Relaxed structures from a DFT study of As(OEt)3 adsorbed on bare Cu(111)

They can include metastable forms and reference structures, such as a clean host or a free molecule. Learned potentials proposed many of the starting structures, and made any amorphous part.

A slab (AsC6Cu108H15O3), relaxed in rev-vdW-DF2 with the first 54 atoms held:
133
Lattice="13.2553 0 0 -6.6277 11.4794 0 0 0 30.399" pbc="T T F"
Cu 2.946 0 5.066
Cu 7.364 0 5.066
Cu 11.783 0 5.066
Cu 0.737 1.276 5.066
Cu 5.155 1.276 5.066
Cu 9.574 1.276 5.066
Cu -1.473 2.551 5.066
Cu 2.946 2.551 5.066
Cu 7.364 2.551 5.066
Cu 0.737 3.826 5.066
Cu 5.155 3.826 5.066
Cu 9.574 3.826 5.066
Cu -1.473 5.102 5.066
Cu 2.946 5.102 5.066
Cu 7.364 5.102 5.066
Cu -3.682 6.378 5.066
Cu 0.737 6.378 5.066
Cu 5.155 6.378 5.066
Cu -1.473 7.654 5.066
Cu 2.946 7.654 5.066
Cu 7.364 7.654 5.066
Cu -3.682 8.928 5.066
Cu 0.737 8.928 5.066
Cu 5.155 8.928 5.066
Cu -5.891 10.204 5.066
Cu -1.473 10.204 5.066
Cu 2.946 10.204 5.066
Cu 1.473 0 7.15
Cu 5.891 0 7.15
Cu 10.309 0 7.15
Cu -0.737 1.276 7.15
Cu 3.682 1.276 7.15
Cu 8.1 1.276 7.15
Cu 1.473 2.551 7.15
Cu 5.891 2.551 7.15
Cu 10.309 2.551 7.15
Cu -0.737 3.826 7.15
Cu 3.682 3.826 7.15
Cu 8.1 3.826 7.15
Cu -2.946 5.102 7.15
Cu 1.473 5.102 7.15
Cu 5.891 5.102 7.15
Cu -0.737 6.378 7.15
Cu 3.682 6.378 7.15
Cu 8.1 6.378 7.15
Cu -2.946 7.654 7.15
Cu 1.473 7.654 7.15
Cu 5.891 7.654 7.15
Cu -5.155 8.928 7.15
Cu -0.737 8.928 7.15
Cu 3.682 8.928 7.15
Cu -2.946 10.204 7.15
Cu 1.473 10.204 7.15
Cu 5.891 10.204 7.15
Cu 2.197 1.259 9.216
Cu 6.616 1.258 9.217
Cu 11.031 1.252 9.212
Cu -0.015 2.53 9.209
Cu 4.409 2.535 9.217
Cu 8.825 2.526 9.212
Cu 2.201 3.813 9.212
Cu 6.62 3.807 9.217
Cu 11.042 3.815 9.239
Cu 4.415 5.085 9.214
Cu 8.827 5.082 9.214
Cu -2.211 6.347 9.243
Cu 2.196 6.36 9.229
Cu 6.622 6.361 9.217
Cu -0.004 7.631 9.227
Cu 4.417 7.635 9.213
Cu 8.829 7.638 9.214
Cu -2.221 8.914 9.21
Cu 2.203 8.91 9.217
Cu 6.62 8.912 9.218
Cu -4.43 10.19 9.218
Cu -0.013 10.191 9.212
Cu 4.409 10.185 9.219
Cu -2.222 11.466 9.216
Cu 2.198 11.458 9.219
Cu 6.615 11.46 9.217
Cu -0.019 5.093 9.254
Cu 0.722 1.24 11.286
Cu 5.139 1.248 11.29
Cu 9.555 1.245 11.292
Cu 2.939 2.514 11.283
Cu 7.343 2.519 11.289
Cu 11.764 2.494 11.272
Cu 0.738 3.771 11.253
Cu 5.145 3.795 11.29
Cu 9.53 3.782 11.272
Cu 2.952 5.064 11.277
Cu 7.341 5.073 11.286
Cu 0.759 6.373 11.316
Cu 5.145 6.35 11.287
Cu 9.531 6.356 11.272
Cu 2.961 7.646 11.28
Cu 7.344 7.63 11.289
Cu -1.5 7.653 11.266
Cu -3.703 8.907 11.286
Cu 0.734 8.934 11.269
Cu 5.148 8.907 11.29
Cu -1.491 10.188 11.28
Cu 2.937 10.186 11.293
Cu 7.35 10.179 11.288
Cu 5.14 11.447 11.292
Cu -3.698 11.453 11.29
Cu 0.721 11.461 11.29
Cu -1.529 5.05 11.368
O -1.162 5.109 13.567
As 0.244 6.264 13.647
H 2.677 4.849 13.816
H 9.414 5.391 13.929
H 0.716 9.034 13.882
H 0.937 3.061 14.162
H -1.547 10.02 14.239
H 11.103 3.651 14.601
O -0.613 7.548 14.552
C -1.946 4.726 14.734
H 2.52 2.547 14.786
C 2.223 4.683 14.816
C 10.031 5.53 14.832
C 0.126 8.77 14.786
C 1.699 3.266 14.932
H -3.008 6.6 14.95
O 1.186 5.661 15.062
C -0.869 9.867 15.093
H -0.338 10.811 15.285
H -1.314 4.851 15.627
H 3.004 4.89 15.564
H 0.833 8.609 15.618
H 9.443 5.187 15.698
H 1.253 3.094 15.922
H -1.469 9.613 15.978

A slab (AsC6Cu108H15O3), relaxed in vdW-DF2 with the first 54 atoms held:
133
Lattice="13.7917 0 0 -6.8958 11.9439 0 0 0 31.629" pbc="T T F"
Cu 3.065 0 5.271
Cu 7.662 0 5.271
Cu 12.259 0 5.271
Cu 0.766 1.327 5.271
Cu 5.363 1.327 5.271
Cu 9.961 1.327 5.271
Cu -1.533 2.655 5.271
Cu 3.065 2.655 5.271
Cu 7.662 2.655 5.271
Cu 0.767 3.981 5.271
Cu 5.363 3.981 5.271
Cu 9.961 3.981 5.271
Cu -1.533 5.308 5.271
Cu 3.065 5.308 5.271
Cu 7.662 5.308 5.271
Cu -3.831 6.636 5.271
Cu 0.766 6.636 5.271
Cu 5.363 6.636 5.271
Cu -1.533 7.963 5.271
Cu 3.065 7.963 5.271
Cu 7.662 7.963 5.271
Cu -3.831 9.289 5.271
Cu 0.767 9.289 5.271
Cu 5.363 9.289 5.271
Cu -6.13 10.617 5.271
Cu -1.533 10.617 5.271
Cu 3.065 10.617 5.271
Cu 1.533 0 7.439
Cu 6.13 0 7.439
Cu 10.726 0 7.439
Cu -0.766 1.327 7.439
Cu 3.831 1.327 7.439
Cu 8.428 1.327 7.439
Cu 1.533 2.655 7.439
Cu 6.13 2.655 7.439
Cu 10.726 2.655 7.439
Cu -0.766 3.981 7.439
Cu 3.831 3.981 7.439
Cu 8.428 3.981 7.439
Cu -3.065 5.308 7.439
Cu 1.533 5.308 7.439
Cu 6.13 5.308 7.439
Cu -0.767 6.636 7.439
Cu 3.831 6.636 7.439
Cu 8.428 6.636 7.439
Cu -3.065 7.963 7.439
Cu 1.533 7.963 7.439
Cu 6.13 7.963 7.439
Cu -5.363 9.289 7.439
Cu -0.767 9.289 7.439
Cu 3.831 9.289 7.439
Cu -3.065 10.617 7.439
Cu 1.533 10.617 7.439
Cu 6.13 10.617 7.439
Cu 2.281 1.3 9.589
Cu 6.878 1.297 9.59
Cu 11.47 1.295 9.582
Cu -0.021 2.62 9.577
Cu 4.582 2.626 9.589
Cu 9.177 2.618 9.58
Cu 6.88 3.95 9.589
Cu 2.286 3.954 9.576
Cu 11.484 3.965 9.62
Cu -0.033 5.284 9.623
Cu 4.588 5.28 9.584
Cu 9.176 5.277 9.582
Cu -2.309 6.592 9.616
Cu 2.284 6.605 9.587
Cu 6.881 6.608 9.588
Cu -0.013 7.933 9.588
Cu 4.587 7.934 9.585
Cu 9.179 7.939 9.582
Cu -2.32 9.267 9.578
Cu 2.285 9.262 9.585
Cu 6.88 9.263 9.589
Cu -4.617 10.593 9.589
Cu -0.02 10.592 9.584
Cu 4.58 10.588 9.59
Cu -2.317 11.918 9.59
Cu 2.28 11.912 9.591
Cu 6.877 11.915 9.589
Cu 12.233 2.583 11.731
Cu 0.762 3.909 11.704
Cu 9.908 3.92 11.726
Cu 3.054 5.256 11.735
Cu 7.627 5.263 11.747
Cu 0.77 6.611 11.742
Cu 9.904 6.601 11.72
Cu 3.059 7.929 11.74
Cu 7.629 7.924 11.748
Cu -1.563 7.955 11.712
Cu -3.861 9.253 11.747
Cu 0.748 9.265 11.736
Cu 0.742 1.276 11.751
Cu 5.337 1.283 11.754
Cu 9.932 1.279 11.753
Cu 3.047 2.605 11.752
Cu 7.63 2.605 11.752
Cu 5.34 3.936 11.753
Cu 5.339 6.591 11.751
Cu 5.341 9.249 11.751
Cu -1.56 10.584 11.752
Cu 3.041 10.576 11.755
Cu 7.637 10.575 11.752
Cu -3.857 11.902 11.755
Cu 0.74 11.903 11.755
Cu 5.337 11.895 11.753
Cu -1.585 5.253 11.856
O -1.36 5.403 14.162
H 9.785 6.07 14.455
As 0.18 6.363 14.618
H 11.125 3.957 14.815
H 0.235 2.982 14.862
H -1.444 10.198 14.889
H 2.264 4.473 14.995
H 0.8 9.097 14.968
C -2.315 4.922 15.189
C 10.321 5.899 15.393
O -0.687 7.696 15.521
H 1.583 2.145 15.641
C 0.878 2.975 15.745
H -3.11 6.856 15.77
C 0.073 8.931 15.774
C -0.917 10.089 15.84
C 1.645 4.292 15.882
H -0.385 11.021 16.049
H -1.762 4.757 16.115
O 0.739 5.431 16.111
H 9.614 5.475 16.112
H 0.26 2.797 16.628
H -1.652 9.921 16.63
H 0.619 8.815 16.714
H 2.304 4.276 16.752

The free adsorbate (AsC6H15O3), relaxed in rev-vdW-DF2:
25
AsC6H15O3
As 1.009 -0.624 0.978
C 2.457 2.371 -1.391
C 2.151 1.671 -0.082
O 1.199 0.627 -0.336
H 2.894 1.668 -2.113
H 1.537 2.786 -1.827
H 3.167 3.194 -1.229
H 1.732 2.385 0.651
H 3.08 1.256 0.356
C -1.22 -2.917 -1.56
C -0.013 -2.111 -1.125
O -0.34 -1.457 0.115
H -2.09 -2.26 -1.696
H -1.015 -3.425 -2.514
H -1.473 -3.676 -0.807
H 0.249 -1.353 -1.883
H 0.863 -2.774 -0.991
C -2.44 0.221 2.115
C -1.183 0.97 1.714
O -0.005 0.257 2.156
H -2.486 -0.749 1.605
H -2.46 0.052 3.2
H -3.331 0.807 1.84
H -1.144 1.124 0.624
H -1.14 1.958 2.2

The free adsorbate (AsC6H15O3), relaxed in vdW-DF2:
25
AsC6H15O3
As 1.048 -0.661 1.037
C 2.436 2.419 -1.398
C 2.206 1.68 -0.082
O 1.289 0.574 -0.336
H 2.882 1.753 -2.139
H 1.491 2.793 -1.794
H 3.108 3.267 -1.242
H 1.769 2.35 0.666
H 3.157 1.302 0.316
C -1.248 -2.927 -1.58
C 0.001 -2.178 -1.123
O -0.31 -1.53 0.152
H -2.081 -2.233 -1.707
H -1.059 -3.422 -2.535
H -1.534 -3.682 -0.846
H 0.293 -1.417 -1.852
H 0.84 -2.873 -0.994
C -2.464 0.238 2.104
C -1.194 0.995 1.72
O -0.002 0.274 2.193
H -2.501 -0.726 1.596
H -2.499 0.07 3.182
H -3.344 0.821 1.818
H -1.132 1.142 0.64
H -1.154 1.973 2.206

A slab (AsC6Cu108H15O3), relaxed in rev-vdW-DF2 with the first 54 atoms held:
133
Lattice="13.2553 0 0 -6.6277 11.4794 0 0 0 30.399" pbc="T T F"
Cu 2.946 0 5.066
Cu 7.364 0 5.066
Cu 11.783 0 5.066
Cu 0.737 1.276 5.066
Cu 5.155 1.276 5.066
Cu 9.574 1.276 5.066
Cu -1.473 2.551 5.066
Cu 2.946 2.551 5.066
Cu 7.364 2.551 5.066
Cu 0.737 3.826 5.066
Cu 5.155 3.826 5.066
Cu 9.574 3.826 5.066
Cu -1.473 5.102 5.066
Cu 2.946 5.102 5.066
Cu 7.364 5.102 5.066
Cu -3.682 6.378 5.066
Cu 0.737 6.378 5.066
Cu 5.155 6.378 5.066
Cu -1.473 7.654 5.066
Cu 2.946 7.654 5.066
Cu 7.364 7.654 5.066
Cu -3.682 8.928 5.066
Cu 0.737 8.928 5.066
Cu 5.155 8.928 5.066
Cu -5.891 10.204 5.066
Cu -1.473 10.204 5.066
Cu 2.946 10.204 5.066
Cu 1.473 0 7.15
Cu 5.891 0 7.15
Cu 10.309 0 7.15
Cu -0.737 1.276 7.15
Cu 3.682 1.276 7.15
Cu 8.1 1.276 7.15
Cu 1.473 2.551 7.15
Cu 5.891 2.551 7.15
Cu 10.309 2.551 7.15
Cu -0.737 3.826 7.15
Cu 3.682 3.826 7.15
Cu 8.1 3.826 7.15
Cu -2.946 5.102 7.15
Cu 1.473 5.102 7.15
Cu 5.891 5.102 7.15
Cu -0.737 6.378 7.15
Cu 3.682 6.378 7.15
Cu 8.1 6.378 7.15
Cu -2.946 7.654 7.15
Cu 1.473 7.654 7.15
Cu 5.891 7.654 7.15
Cu -5.155 8.928 7.15
Cu -0.737 8.928 7.15
Cu 3.682 8.928 7.15
Cu -2.946 10.204 7.15
Cu 1.473 10.204 7.15
Cu 5.891 10.204 7.15
Cu 2.203 1.25 9.211
Cu 6.626 1.276 9.246
Cu 11.04 1.265 9.205
Cu -0.002 2.532 9.213
Cu 8.815 2.542 9.241
Cu 4.416 2.55 9.24
Cu 2.205 3.808 9.207
Cu 11.044 3.811 9.21
Cu -0.004 5.085 9.214
Cu 8.835 5.084 9.192
Cu -2.216 6.36 9.212
Cu 2.198 6.364 9.202
Cu -0.012 7.635 9.217
Cu 4.412 7.626 9.225
Cu -2.223 8.904 9.213
Cu 2.194 8.916 9.207
Cu 6.622 8.893 9.236
Cu -4.426 10.181 9.213
Cu -0.017 10.184 9.207
Cu 4.405 10.194 9.198
Cu -2.22 11.458 9.207
Cu 2.195 11.466 9.207
Cu 6.619 11.459 9.209
Cu 6.607 3.791 9.252
Cu 4.431 5.096 9.271
Cu 6.62 6.353 9.252
Cu 8.799 7.626 9.262
Cu 7.445 5.017 11.228
Cu 5.099 8.975 11.234
Cu 0.724 1.248 11.287
Cu 5.123 1.211 11.267
Cu 9.595 1.221 11.256
Cu 2.9 2.511 11.266
Cu 11.789 2.519 11.281
Cu 0.72 3.799 11.285
Cu 9.636 3.796 11.27
Cu -1.464 5.078 11.289
Cu 2.881 5.094 11.257
Cu -3.657 6.35 11.283
Cu 0.709 6.357 11.29
Cu -1.485 7.628 11.288
Cu 2.89 7.642 11.268
Cu -3.689 8.908 11.291
Cu 0.708 8.898 11.288
Cu -1.495 10.165 11.287
Cu 2.916 10.179 11.277
Cu 7.358 10.198 11.271
Cu -3.7 11.447 11.288
Cu 0.717 11.411 11.265
Cu 5.15 11.466 11.281
Cu 7.38 2.444 11.387
Cu 5.09 3.785 11.361
Cu 5.088 6.397 11.35
Cu 7.372 7.646 11.399
O 6.216 6.958 12.95
O 7.735 2.811 13.436
O 5.332 4.021 13.411
As 7.127 4.625 13.537
H 5.202 8.662 13.62
H 8.671 0.314 13.857
H 2.976 2.829 13.895
H 3.737 5.236 13.968
C 5.81 7.821 14.022
H 7.643 8.965 14.097
H 6.445 1.417 14.288
C 4.354 4.423 14.395
C 7.394 1.929 14.528
H 5.149 7.249 14.7
C 8.514 0.935 14.754
C 3.5 3.233 14.778
C 7.012 8.363 14.771
H 9.456 1.453 14.985
H 4.112 2.43 15.214
H 7.624 7.541 15.173
H 4.891 4.826 15.272
H 7.228 2.547 15.431
H 2.738 3.537 15.511
H 8.262 0.264 15.59
H 6.691 9.002 15.607

A slab (AsC6Cu108H15O3), relaxed in vdW-DF2 with the first 54 atoms held:
133
Lattice="13.7917 0 0 -6.8958 11.9439 0 0 0 31.629" pbc="T T F"
Cu 3.065 0 5.271
Cu 7.662 0 5.271
Cu 12.259 0 5.271
Cu 0.766 1.327 5.271
Cu 5.363 1.327 5.271
Cu 9.961 1.327 5.271
Cu -1.533 2.655 5.271
Cu 3.065 2.655 5.271
Cu 7.662 2.655 5.271
Cu 0.767 3.981 5.271
Cu 5.363 3.981 5.271
Cu 9.961 3.981 5.271
Cu -1.533 5.308 5.271
Cu 3.065 5.308 5.271
Cu 7.662 5.308 5.271
Cu -3.831 6.636 5.271
Cu 0.766 6.636 5.271
Cu 5.363 6.636 5.271
Cu -1.533 7.963 5.271
Cu 3.065 7.963 5.271
Cu 7.662 7.963 5.271
Cu -3.831 9.289 5.271
Cu 0.767 9.289 5.271
Cu 5.363 9.289 5.271
Cu -6.13 10.617 5.271
Cu -1.533 10.617 5.271
Cu 3.065 10.617 5.271
Cu 1.533 0 7.439
Cu 6.13 0 7.439
Cu 10.726 0 7.439
Cu -0.766 1.327 7.439
Cu 3.831 1.327 7.439
Cu 8.428 1.327 7.439
Cu 1.533 2.655 7.439
Cu 6.13 2.655 7.439
Cu 10.726 2.655 7.439
Cu -0.766 3.981 7.439
Cu 3.831 3.981 7.439
Cu 8.428 3.981 7.439
Cu -3.065 5.308 7.439
Cu 1.533 5.308 7.439
Cu 6.13 5.308 7.439
Cu -0.767 6.636 7.439
Cu 3.831 6.636 7.439
Cu 8.428 6.636 7.439
Cu -3.065 7.963 7.439
Cu 1.533 7.963 7.439
Cu 6.13 7.963 7.439
Cu -5.363 9.289 7.439
Cu -0.767 9.289 7.439
Cu 3.831 9.289 7.439
Cu -3.065 10.617 7.439
Cu 1.533 10.617 7.439
Cu 6.13 10.617 7.439
Cu 2.287 1.288 9.576
Cu 6.887 1.325 9.62
Cu 11.485 1.312 9.568
Cu -0.004 2.627 9.581
Cu 9.161 2.64 9.614
Cu 4.591 2.652 9.613
Cu 2.29 3.954 9.571
Cu 11.492 3.959 9.568
Cu -0.006 5.284 9.583
Cu 9.177 5.282 9.571
Cu -2.31 6.61 9.577
Cu 2.281 6.617 9.565
Cu -0.018 7.935 9.585
Cu 4.59 7.919 9.598
Cu 9.139 7.924 9.647
Cu 6.885 9.235 9.613
Cu -2.32 9.255 9.582
Cu 2.276 9.272 9.572
Cu -4.612 10.582 9.581
Cu -0.027 10.587 9.571
Cu 4.575 10.606 9.553
Cu -2.316 11.912 9.571
Cu 2.275 11.923 9.571
Cu 6.882 11.913 9.576
Cu 6.868 3.942 9.652
Cu 4.611 5.301 9.661
Cu 6.886 6.588 9.669
Cu 5.316 1.236 11.72
Cu 9.991 1.248 11.7
Cu 0.743 1.284 11.75
Cu 2.989 2.589 11.719
Cu 12.273 2.604 11.744
Cu 0.74 3.941 11.749
Cu 10.065 3.921 11.711
Cu 7.797 5.16 11.734
Cu 2.966 5.297 11.709
Cu -3.791 6.598 11.735
Cu 2.976 7.952 11.722
Cu 0.721 9.246 11.75
Cu 5.273 9.363 11.661
Cu -1.567 10.562 11.749
Cu 3.014 10.584 11.738
Cu 7.647 10.607 11.727
Cu 0.732 11.841 11.72
Cu 5.353 11.925 11.741
Cu 5.234 3.911 11.817
Cu -1.521 5.271 11.751
Cu 0.723 6.605 11.755
Cu 5.23 6.67 11.835
Cu -1.549 7.927 11.75
Cu -3.838 9.261 11.752
Cu -3.858 11.896 11.752
Cu 7.681 2.475 11.854
Cu 7.703 7.97 11.896
O 6.464 7.253 13.411
O 5.557 4.219 13.919
O 8.027 2.911 14.01
As 7.408 4.75 14.114
H 5.471 8.923 14.216
H 9.128 0.469 14.513
H 3.347 2.771 14.565
H 3.874 5.241 14.599
C 6.045 8.047 14.556
H 7.902 9.147 14.79
H 6.832 1.444 14.897
C 4.587 4.504 14.985
C 7.735 2.016 15.136
H 5.368 7.434 15.164
C 8.925 1.092 15.388
C 3.876 3.221 15.41
C 7.247 8.504 15.385
H 9.823 1.672 15.614
H 7.828 7.645 15.731
H 4.588 2.49 15.8
H 5.123 4.953 15.826
H 7.529 2.629 16.02
H 8.711 0.432 16.233
H 3.142 3.445 16.189
H 6.91 9.069 16.259
